Relaxed point defects in CaGeO3 (Pnma)

Each is one defect in a periodic cell, named by the atoms that it adds and removes. Nearby atoms may have rearranged, and its site needn't be the most stable one. Unless it was free, the lattice is the bulk crystal's, which may come from another functional.

Ge in place of one O atom (Ca16Ge17O47, charge +6), loosely relaxed in r2SCAN:
80
Lattice="0 0 10.5217 -5.2854 -7.4484 5.2609 5.2854 -7.4484 5.2609" pbc="T T T"
Ca -0.121 -1.822 2.647
Ge -2.544 -3.75 2.679
Ge 2.651 -3.747 2.735
O 1.106 -3.516 3.726
O -1.5 -3.539 4.179
O -0.05 -5.613 4.926
Ca -2.472 -5.694 5.205
Ge 0.025 -3.766 5.238
Ge 0.009 -7.425 5.259
Ca 2.736 -5.593 5.281
Ge 0.026 -0.106 5.268
O 0.078 -1.894 5.519
O 1.449 -7.207 6.435
O 1.499 -3.975 6.367
O -3.835 -7.203 6.475
O 4.004 -7.357 6.599
O -1.218 -7.124 6.811
O -1.072 -4.037 6.805
O 2.693 -9.365 7.634
O -2.6 -9.318 7.629
Ge 2.588 -3.703 7.845
Ca 0.021 -1.771 7.833
Ge -2.619 -7.516 7.948
Ge 2.63 -7.441 7.863
Ca 0.204 -5.623 7.892
Ca -0.145 -9.293 8.054
O 2.676 -5.553 8.168
O -2.573 -5.278 8.609
O 1.146 -11.063 8.924
O 1.199 -7.646 9.033
O -4.15 -7.466 9.028
O 0.982 -3.523 8.978
O 3.88 -7.595 9.288
O -1.518 -10.897 9.461
O -1.463 -7.675 9.465
O -0.171 -13.058 10.249
O 0.08 -5.582 10.244
Ca 2.537 -9.235 10.255
Ge -0.018 -11.198 10.497
Ca -2.806 -9.332 10.499
Ge 0.119 -7.544 10.548
Ca 2.745 -5.7 10.474
Ge 0.255 -3.763 10.656
O 0.239 -9.375 10.818
O -0.049 -1.922 10.777
Ca -2.007 -5.865 10.995
O 1.469 -11.607 11.599
O -3.774 -7.166 11.636
O 1.734 -3.928 11.633
O 1.554 -7.201 11.664
O 4.2 -6.989 11.861
O -1.043 -3.977 11.988
O -1.103 -11.294 12.09
O -1.001 -7.388 12.11
O 2.999 -9.205 12.518
Ge 2.655 -10.94 12.712
O -2.752 -9.297 12.792
Ca -0.087 -13.211 12.85
Ge 2.698 -7.424 13.108
Ca -0.218 -9.283 13.164
Ge -2.611 -7.507 13.197
Ca 0.27 -5.654 13.189
O -2.555 -5.621 13.364
O 2.617 -5.603 13.522
O 1.563 -10.473 14.141
O 1.201 -7.736 14.302
O -4.087 -7.605 14.341
O 3.884 -7.781 14.485
O -1.708 -10.657 14.667
O -1.487 -7.744 14.69
Ge 1.535 -12.011 14.967
O -0.117 -12.589 15.149
Ge 5.243 -7.457 15.723
Ca -2.952 -9.124 15.836
Ca 2.559 -9.101 15.869
Ge -0.541 -10.9 15.951
O 0.11 -9.284 16.23
O 1.655 -11.489 16.656
O -1.064 -11.43 17.504
Ca 0.229 -13.082 18.448

Ge in place of one O atom (Ca16Ge17O47, charge +3, atomic moments summing to 0.9 μB), loosely relaxed in r2SCAN:
80
Lattice="0 0 10.5217 -5.2854 -7.4484 5.2609 5.2854 -7.4484 5.2609" pbc="T T T"
Ge 2.603 -3.692 2.65
Ca -0.224 -1.878 2.626
O 1.118 -3.431 3.725
O -1.521 -3.484 4.126
O -0.066 -5.559 4.835
Ca -2.506 -5.598 5.21
Ca 2.789 -5.557 5.239
Ge 0.005 -3.723 5.217
Ge -0.029 -7.345 5.284
O -0.005 -1.877 5.589
O 1.514 -3.973 6.334
O -3.831 -7.192 6.402
O 1.467 -7.076 6.419
O 4.017 -7.289 6.619
O -1.086 -4.037 6.74
O -1.23 -6.99 6.787
O -2.48 -9.295 7.503
O 2.632 -9.33 7.572
Ge -2.515 -3.693 7.75
Ge 2.584 -3.692 7.841
Ge -2.648 -7.463 7.913
Ge 2.612 -7.425 7.876
Ca 0.236 -5.571 7.887
Ca -0.16 -1.788 7.873
Ca -0.168 -9.292 8.132
O 2.667 -5.54 8.23
O -2.879 -5.543 8.464
O 1.032 -3.458 8.937
O 1.143 -11.042 8.959
O -4.133 -7.823 8.988
O 1.166 -7.654 9.023
O 3.816 -7.681 9.299
O -1.523 -10.915 9.423
O -1.483 -7.681 9.435
O -1.611 -3.488 9.427
O -0.091 -13.036 10.199
O 0.039 -5.588 10.214
Ca 2.536 -9.273 10.424
Ge 0.001 -11.189 10.515
Ca -2.855 -9.315 10.468
Ge -5.252 -7.483 10.465
Ge 0.077 -7.476 10.523
Ca 2.808 -5.604 10.542
Ge 0.01 -3.711 10.497
O 0.161 -9.34 10.789
Ca -2.143 -5.795 10.824
O -0.039 -1.844 10.811
O -3.757 -7.219 11.629
O 1.544 -7.208 11.642
O 1.548 -3.897 11.601
O 1.49 -11.488 11.694
O 4.159 -7.154 11.931
O -1.069 -3.966 12.034
O -1.095 -11.362 12.081
O -1.027 -7.301 12.077
O -2.615 -9.302 12.76
O 2.657 -9.317 12.77
Ca -0.002 -13.231 12.9
Ca -0.157 -9.277 13.089
Ge 2.642 -7.425 13.126
Ca 0.229 -5.579 13.093
Ge -2.596 -3.74 13.133
Ge -2.617 -7.494 13.167
O -2.614 -5.625 13.401
O 2.553 -5.573 13.473
O 1.157 -7.761 14.328
O -4.141 -7.663 14.271
O 3.823 -7.679 14.533
O -1.72 -10.75 14.693
O -1.511 -7.754 14.69
Ge 1.285 -11.752 14.911
O 0.019 -13.073 15.261
Ge 5.259 -7.436 15.724
Ca -3.027 -9.19 15.76
Ca 2.594 -9.109 15.834
Ge -0.482 -10.727 15.947
O 0.086 -9.118 16.371
O 1.624 -11.512 16.765
O -1.152 -11.484 17.38
Ca 0.225 -13.078 18.358

Ge in place of one O atom (Ca16Ge17O47, charge +5, atomic moments summing to 0.7 μB), loosely relaxed in r2SCAN:
80
Lattice="0 0 10.5217 -5.2854 -7.4484 5.2609 5.2854 -7.4484 5.2609" pbc="T T T"
Ca -0.256 -1.896 2.596
O 1.153 -3.426 3.628
O -1.504 -3.547 4.207
O -0.035 -5.588 5.01
Ge 0.121 -3.695 5.089
Ca -2.519 -5.589 5.279
Ca 2.922 -5.587 5.262
O -0.016 -1.931 5.618
O 1.559 -7.265 6.291
O 1.556 -3.912 6.295
O -3.81 -7.198 6.454
O 4.139 -7.285 6.738
O -1.35 -6.859 7.186
O -1.346 -4.308 7.182
O -2.461 -9.42 7.409
Ca 0.631 -5.591 7.445
O 2.695 -9.327 7.639
Ge 2.64 -11.17 7.949
Ca -0.073 -9.416 7.896
Ge -2.83 -7.77 7.882
Ge 2.678 -7.483 7.898
Ca -0.073 -1.763 7.895
O 2.743 -5.588 8.135
Ge -1.639 -5.582 8.593
O 1.074 -7.646 8.933
O 1.075 -3.531 8.937
O -4.233 -7.795 9.007
O 1.181 -10.939 9.102
O -1.494 -10.932 9.34
O 3.772 -7.665 9.396
O -1.736 -7.509 9.503
O -1.737 -3.672 9.498
O -0.242 -5.588 9.856
O -0.033 -13.036 10.246
Ca 2.445 -9.265 10.386
Ge -0.019 -11.163 10.512
Ge -0.008 -7.456 10.5
Ge 5.262 -7.463 10.533
Ca 2.893 -5.587 10.491
Ge -0.007 -3.72 10.502
Ca -2.77 -9.333 10.58
O 0.001 -9.28 10.795
O -0.005 -1.896 10.792
Ca -2.695 -5.588 10.987
O 1.472 -7.097 11.56
O 1.471 -4.076 11.564
O 1.473 -11.433 11.718
O -3.858 -7.346 11.738
O -1.149 -11.338 11.996
O -1.142 -7.17 12.031
O 4.134 -7.105 11.975
O -1.143 -4.007 12.027
O 2.824 -9.202 12.666
O -2.594 -9.297 12.899
Ca 0.025 -13.035 13.096
Ge 2.453 -10.851 13.139
Ca -0.259 -9.279 13.118
Ge 2.665 -7.383 13.089
Ca 0.183 -5.587 13.119
Ge 2.664 -3.791 13.09
Ge -2.609 -11.141 13.159
Ge -2.646 -7.454 13.209
O -2.757 -5.588 13.427
O 2.55 -5.588 13.521
O 1.152 -7.75 14.145
O 1.054 -10.822 14.269
O -4.106 -7.685 14.36
O 3.79 -7.692 14.602
O -1.513 -10.957 14.655
O -1.504 -7.629 14.731
O 0.141 -13.035 15.421
Ca -2.841 -9.356 15.649
Ge 0.124 -7.482 15.607
Ge -0.024 -11.159 15.794
Ca 2.518 -9.294 15.84
Ge 5.266 -7.46 15.772
O -0.015 -9.244 16.141
O 1.426 -11.279 17.003
O -1.153 -11.516 17.235
Ca 0.112 -13.035 18.455

Ge in place of one O atom (Ca16Ge17O47, charge -1, atomic moments summing to 0.6 μB), loosely relaxed in r2SCAN:
80
Lattice="0 0 10.5217 -5.2854 -7.4484 5.2609 5.2854 -7.4484 5.2609" pbc="T T T"
Ca -0.255 -1.888 2.668
O 1.133 -3.449 3.728
O -1.547 -3.451 4.141
O -0.019 -5.588 4.829
Ge 0.017 -3.723 5.233
Ca -2.394 -5.587 5.303
Ca 2.82 -5.587 5.287
O 0.021 -1.865 5.625
O -3.821 -7.166 6.267
O 1.538 -7.18 6.36
O 1.536 -3.995 6.363
O -1.076 -7.185 6.686
O 4.138 -7.208 6.738
O -1.078 -3.99 6.683
O -2.562 -9.355 7.443
O 2.668 -9.294 7.528
Ge -2.726 -7.586 7.759
Ge 2.608 -11.123 7.935
Ca -0.189 -9.265 7.907
Ge 2.639 -7.443 7.869
Ca 0.229 -5.588 7.865
Ge 2.639 -3.732 7.87
Ca -0.186 -1.909 7.904
O 2.62 -5.588 8.216
Ge -2.588 -5.589 8.743
O 1.082 -10.888 8.965
O -4.224 -7.879 9.022
O 1.148 -7.676 9.003
O 1.149 -3.499 9.006
O -1.534 -10.873 9.377
O 3.755 -7.695 9.376
O -1.408 -3.256 9.447
O -1.409 -7.915 9.454
O -0.142 -13.036 10.106
O -0.03 -5.587 10.259
Ca 2.453 -9.274 10.427
Ge -0.025 -11.161 10.479
Ca -2.877 -9.306 10.478
Ge -5.278 -7.452 10.496
Ge 0 -7.49 10.528
Ca 2.821 -5.587 10.529
Ge -0.002 -3.685 10.527
O 0.162 -9.331 10.935
O 0.161 -1.844 10.935
Ca -2.256 -5.59 11.167
O 1.463 -11.459 11.532
O 1.529 -7.168 11.639
O 1.528 -4.006 11.642
O -3.772 -7.21 11.655
O -1.149 -11.415 11.996
O 4.158 -7.167 12.009
O -1.078 -7.256 12.136
O -1.081 -3.919 12.131
O 2.723 -9.268 12.703
O -2.617 -9.33 12.79
Ge 2.564 -11.037 13.023
Ca 0.045 -13.034 13.078
Ge 2.658 -7.436 13.13
Ca 0.276 -5.587 13.094
Ca -0.254 -9.289 13.189
Ge -2.676 -7.501 13.198
O -2.728 -5.588 13.511
O 2.606 -5.587 13.518
O -4.205 -7.736 14.224
O 1.132 -7.726 14.248
O 1.062 -10.746 14.286
O -1.528 -10.928 14.635
O 3.75 -7.748 14.64
O -1.549 -7.727 14.667
O -0.121 -13.036 15.4
Ca -2.833 -9.352 15.688
Ca 2.41 -9.317 15.739
Ge 5.259 -7.462 15.739
Ge 0.008 -11.17 15.758
Ge 0.017 -7.453 15.756
O 0.023 -9.31 16.15
O 1.513 -11.416 16.917
O -1.129 -11.457 17.267
Ca 0.178 -13.036 18.353
Ge -2.628 -11.187 18.391

Ge in place of one Ca atom (Ca15Ge17O48, charge +2), loosely relaxed in r2SCAN:
80
Lattice="0 0 10.5217 -5.2854 -7.4484 5.2609 5.2854 -7.4484 5.2609" pbc="T T T"
Ca -0.199 -1.928 2.671
O 1.16 -3.488 3.759
O -1.505 -3.498 4.122
O -0.012 -5.586 4.92
Ca -2.414 -5.586 5.221
Ca 2.771 -5.586 5.23
Ge -0.001 -0.042 5.166
Ge 0.01 -7.442 5.263
Ge 0.01 -3.731 5.263
O 0.044 -1.896 5.625
O 1.556 -7.181 6.402
O 1.553 -3.992 6.405
O -3.902 -6.95 6.511
O -1.194 -7.12 6.76
O -1.195 -4.052 6.757
O 4.293 -6.94 6.93
O -2.545 -9.31 7.476
O 2.728 -9.284 7.501
Ca 0.197 -5.585 7.848
Ca -0.164 -9.334 7.91
Ge -2.637 -7.478 7.923
Ge 2.643 -7.408 7.939
Ge 2.643 -3.764 7.939
Ca -0.165 -1.84 7.909
O -3.016 -5.586 8.316
O 2.458 -5.586 8.345
O 1.175 -10.921 9.036
O -4.129 -7.863 9.001
O 1.115 -7.766 9.024
O 1.117 -3.405 9.026
O -1.507 -10.912 9.39
O 3.751 -7.781 9.402
O -1.513 -7.696 9.399
O -1.512 -3.475 9.395
O -0.1 -13.034 10.079
O -0.056 -5.586 10.159
Ge -0.005 -11.206 10.487
Ca -2.844 -9.319 10.471
Ca 2.459 -9.317 10.451
Ge 0.007 -7.458 10.51
Ge 0.008 -3.713 10.51
Ca -2.417 -5.585 10.595
Ca 2.82 -5.586 10.579
O 0.054 -9.389 10.914
O 0.054 -1.784 10.915
O -3.812 -7.159 11.589
O 1.505 -7.213 11.633
O 1.503 -3.96 11.636
O 1.382 -11.671 11.775
O 4.176 -7.126 11.938
O -1.127 -7.202 12.005
O -1.129 -3.969 12.003
O -0.995 -11.68 12.188
O 2.739 -9.311 12.737
O -2.558 -9.336 12.759
Ge 0.333 -13.035 12.912
Ge -2.637 -7.455 13.117
Ge 2.648 -7.445 13.115
Ca 0.188 -5.585 13.107
Ge -2.637 -3.717 13.117
Ge 2.648 -11.142 13.183
Ca -0.2 -9.245 13.192
O -2.692 -5.586 13.438
O 2.602 -5.586 13.45
O 1.158 -10.756 14.265
O -4.112 -7.701 14.293
O 1.158 -7.684 14.278
O -1.506 -7.674 14.646
O -1.533 -10.837 14.659
O 3.777 -7.708 14.653
O -0.052 -13.034 14.876
Ge -0.001 -11.129 15.688
Ca -2.826 -9.304 15.712
Ca 2.443 -9.3 15.734
O 0.044 -9.276 16.148
O 1.472 -11.461 16.853
O -1.11 -11.495 17.196
Ca 0.205 -13.034 18.337
Ge -2.638 -11.175 18.376
Ge -0.005 -14.863 21.008

Ge in place of one Ca atom (Ca15Ge17O48, charge +1, atomic moments summing to 0.9 μB), loosely relaxed in r2SCAN:
80
Lattice="0 0 10.5217 -5.2854 -7.4484 5.2609 5.2854 -7.4484 5.2609" pbc="T T T"
Ca -0.193 -1.884 2.664
O 1.143 -3.468 3.747
O -1.512 -3.474 4.125
O -0.036 -5.586 4.9
Ge -0.001 -0.012 5.211
Ca -2.428 -5.586 5.25
Ca 2.795 -5.586 5.257
Ge 0.003 -3.727 5.254
O 0.047 -1.877 5.615
O 1.528 -7.187 6.384
O -3.844 -7.058 6.443
O 1.527 -3.985 6.387
O -1.164 -7.149 6.758
O 4.211 -7.06 6.817
O -1.165 -4.023 6.755
O -2.57 -9.309 7.488
O 2.721 -9.292 7.509
Ca 0.204 -5.585 7.838
Ca -0.179 -9.321 7.912
Ge -2.642 -7.468 7.903
Ge 2.642 -7.425 7.907
Ge 2.643 -3.745 7.907
Ca -0.18 -1.852 7.911
O -2.854 -5.587 8.284
O 2.515 -5.585 8.287
O 1.156 -10.906 9.021
O -4.137 -7.789 9.012
O 1.124 -7.739 9.013
O 1.125 -3.432 9.014
O -1.512 -10.904 9.386
O -1.51 -7.713 9.388
O 3.765 -7.737 9.389
O -1.509 -3.459 9.385
O -0.082 -13.035 10.101
O -0.071 -5.586 10.147
Ge -0.004 -11.187 10.488
Ca -2.845 -9.31 10.471
Ca 2.458 -9.301 10.452
Ge 0.002 -7.454 10.509
Ge 0.002 -3.718 10.508
Ca -2.442 -5.586 10.579
Ca 2.839 -5.586 10.559
O 0.061 -9.348 10.891
O 0.06 -1.824 10.891
O -3.793 -7.177 11.624
O 1.509 -7.191 11.629
O 1.508 -3.981 11.632
O 1.438 -11.565 11.708
O -1.126 -7.195 12.011
O 4.163 -7.155 11.983
O -1.129 -3.976 12.009
O -1.076 -11.561 12.076
O 2.715 -9.312 12.748
O -2.564 -9.327 12.768
Ge 0.32 -13.035 12.94
Ge -2.637 -7.453 13.128
Ge 2.644 -7.446 13.125
Ca 0.187 -5.585 13.105
Ge -2.637 -3.719 13.129
Ge 2.644 -3.726 13.126
Ge 2.643 -11.154 13.163
Ca -0.193 -9.289 13.186
O -2.697 -5.586 13.47
O 2.589 -5.586 13.477
O 1.149 -10.831 14.276
O -4.131 -7.715 14.279
O 1.141 -7.704 14.267
O -1.519 -10.881 14.648
O -1.514 -7.698 14.649
O 3.772 -7.716 14.649
O -0.029 -13.034 15.22
Ge -0.001 -11.159 15.733
Ca -2.829 -9.319 15.714
Ca 2.441 -9.309 15.733
Ge 0.002 -7.445 15.776
O 0.048 -9.295 16.138
O 1.491 -11.443 16.889
O -1.123 -11.466 17.242
Ca 0.2 -13.034 18.35
Ge -0.003 -14.883 21.01

La in place of one Ge atom (Ca16Ge15LaO48, charge -1), relaxed in r2SCAN:
80
Lattice="0 0 10.5217 -5.2854 -7.4484 5.2609 5.2854 -7.4484 5.2609" pbc="T T T"
Ca -0.235 -1.858 2.772
O 1.117 -3.473 3.746
O -1.5 -3.479 4.133
O -0.043 -5.575 4.928
Ca -2.393 -5.537 5.269
Ca 2.788 -5.533 5.296
Ge 0.008 -3.722 5.253
Ge 0 0 5.257
O 0.056 -1.869 5.59
O 1.552 -7.216 6.333
O 1.498 -3.966 6.382
O -3.524 -7.049 6.511
O -1.138 -3.968 6.741
O -0.996 -7.225 6.841
O 4.063 -7.048 7.06
O -2.599 -9.314 7.506
O 2.746 -9.309 7.524
Ca 0.164 -5.536 7.831
Ca -0.208 -9.325 7.886
Ge -2.558 -7.431 7.943
Ge -2.642 -3.724 7.888
Ge 2.642 -3.724 7.889
Ca -0.277 -1.907 7.867
Ge 2.583 -7.417 7.961
O -2.585 -5.545 8.337
O 2.418 -5.547 8.335
O 1.176 -10.791 9.01
O 1.09 -7.756 9.009
O -4.173 -7.693 8.996
O 1.142 -3.395 9.008
O -1.552 -10.756 9.375
O -1.514 -7.746 9.438
O -1.489 -3.407 9.38
O 3.709 -7.711 9.509
O -0.143 -12.775 9.965
O -0.08 -5.608 10.109
Ca 2.438 -9.35 10.449
Ge -0.031 -11.091 10.495
Ca -2.891 -9.294 10.465
Ge 0 -7.448 10.518
Ge 0.033 -3.808 10.543
La -0.002 -0.005 10.519
Ca 2.891 -5.605 10.571
Ca -2.438 -5.547 10.586
O 0.079 -9.29 10.926
O 0.152 -2.127 11.082
O -3.709 -7.187 11.525
O 1.514 -7.152 11.597
O 1.49 -11.489 11.657
O 1.552 -4.149 11.663
O -1.142 -11.501 12.031
O 4.173 -7.204 12.038
O -1.09 -7.143 12.027
O -1.176 -4.109 12.025
O -2.422 -9.35 12.701
O 2.585 -9.352 12.697
Ge -2.585 -7.48 13.075
Ge 2.558 -7.467 13.092
Ge -2.643 -3.725 13.148
Ge 2.642 -3.726 13.149
Ca 0.279 -12.99 13.166
Ca -0.166 -9.362 13.205
Ca 0.206 -5.575 13.151
O -2.744 -5.588 13.51
O 2.6 -5.586 13.534
O -4.066 -7.843 13.976
O 0.996 -7.675 14.195
O 1.138 -10.928 14.296
O 3.524 -7.853 14.522
O -1.499 -10.932 14.655
O -1.553 -7.682 14.702
O -0.055 -13.028 15.442
Ca -2.785 -9.364 15.743
Ge -0.009 -11.177 15.784
Ca 2.388 -9.36 15.766
Ge -0.001 -7.449 15.779
O 0.039 -9.323 16.109
O 1.499 -11.418 16.903
O -1.118 -11.428 17.291
Ca 0.235 -13.041 18.27
